Relaxed crystal structures

YbClF (P4/nmm), relaxed in r2SCAN:
{"group": "P4/nmm", "origin": 2, "cell": {"a": 3.883, "c": 6.83}, "sites": [["Yb", "2c", 0.25, 0.25, 0.2045], ["Cl", "2c", 0.25, 0.25, 0.6445], ["F", "2a", 0.75, 0.25, 0]]}

LiCoAs (P4/nmm), relaxed in r2SCAN:
{"group": "P4/nmm", "origin": 2, "cell": {"a": 3.705, "c": 6.12}, "sites": [["As", "2c", 0.25, 0.25, 0.229], ["Li", "2c", 0.25, 0.25, 0.6679], ["Co", "2a", 0.75, 0.25, 0]]}

NaPtBi (P4/nmm), relaxed in r2SCAN:
{"group": "P4/nmm", "origin": 2, "cell": {"a": 4.732, "c": 6.788}, "sites": [["Bi", "2c", 0.25, 0.25, 0.2127], ["Na", "2c", 0.25, 0.25, 0.703], ["Pt", "2a", 0.75, 0.25, 0]]}

NaPtPb (P4/nmm), relaxed in r2SCAN:
{"group": "P4/nmm", "origin": 2, "cell": {"a": 4.741, "c": 6.711}, "sites": [["Pb", "2c", 0.25, 0.25, 0.2114], ["Na", "2c", 0.25, 0.25, 0.703], ["Pt", "2a", 0.75, 0.25, 0]]}

NaPtPb (Pnma), relaxed in r2SCAN:
{"group": "Pnma", "cell": {"a": 7.354, "b": 4.568, "c": 8.226}, "sites": [["Na", "4c", 0.0161, 0.25, 0.6788], ["Pt", "4c", 0.291, 0.25, 0.3904], ["Pb", "4c", 0.1688, 0.25, 0.0762]]}

NaIrPb (P4/nmm), relaxed in r2SCAN:
{"group": "P4/nmm", "origin": 2, "cell": {"a": 4.377, "c": 7.196}, "sites": [["Pb", "2c", 0.25, 0.25, 0.2241], ["Na", "2c", 0.25, 0.25, 0.6889], ["Ir", "2a", 0.75, 0.25, 0]]}

MgRuAs (P4/nmm), relaxed in r2SCAN:
{"group": "P4/nmm", "origin": 2, "cell": {"a": 4.147, "c": 5.921}, "sites": [["As", "2c", 0.25, 0.25, 0.2338], ["Mg", "2c", 0.25, 0.25, 0.6878], ["Ru", "2a", 0.75, 0.25, 0]]}

NaRhSn (P4/nmm), relaxed in r2SCAN:
{"group": "P4/nmm", "origin": 2, "cell": {"a": 4.343, "c": 7.176}, "sites": [["Sn", "2c", 0.25, 0.25, 0.2027], ["Na", "2c", 0.25, 0.25, 0.6724], ["Rh", "2a", 0.75, 0.25, 0]]}

KPtTl (P4/nmm), relaxed in r2SCAN:
{"group": "P4/nmm", "origin": 2, "cell": {"a": 4.609, "c": 8.071}, "sites": [["Tl", "2c", 0.25, 0.25, 0.1935], ["K", "2c", 0.25, 0.25, 0.679], ["Pt", "2a", 0.75, 0.25, 0]]}
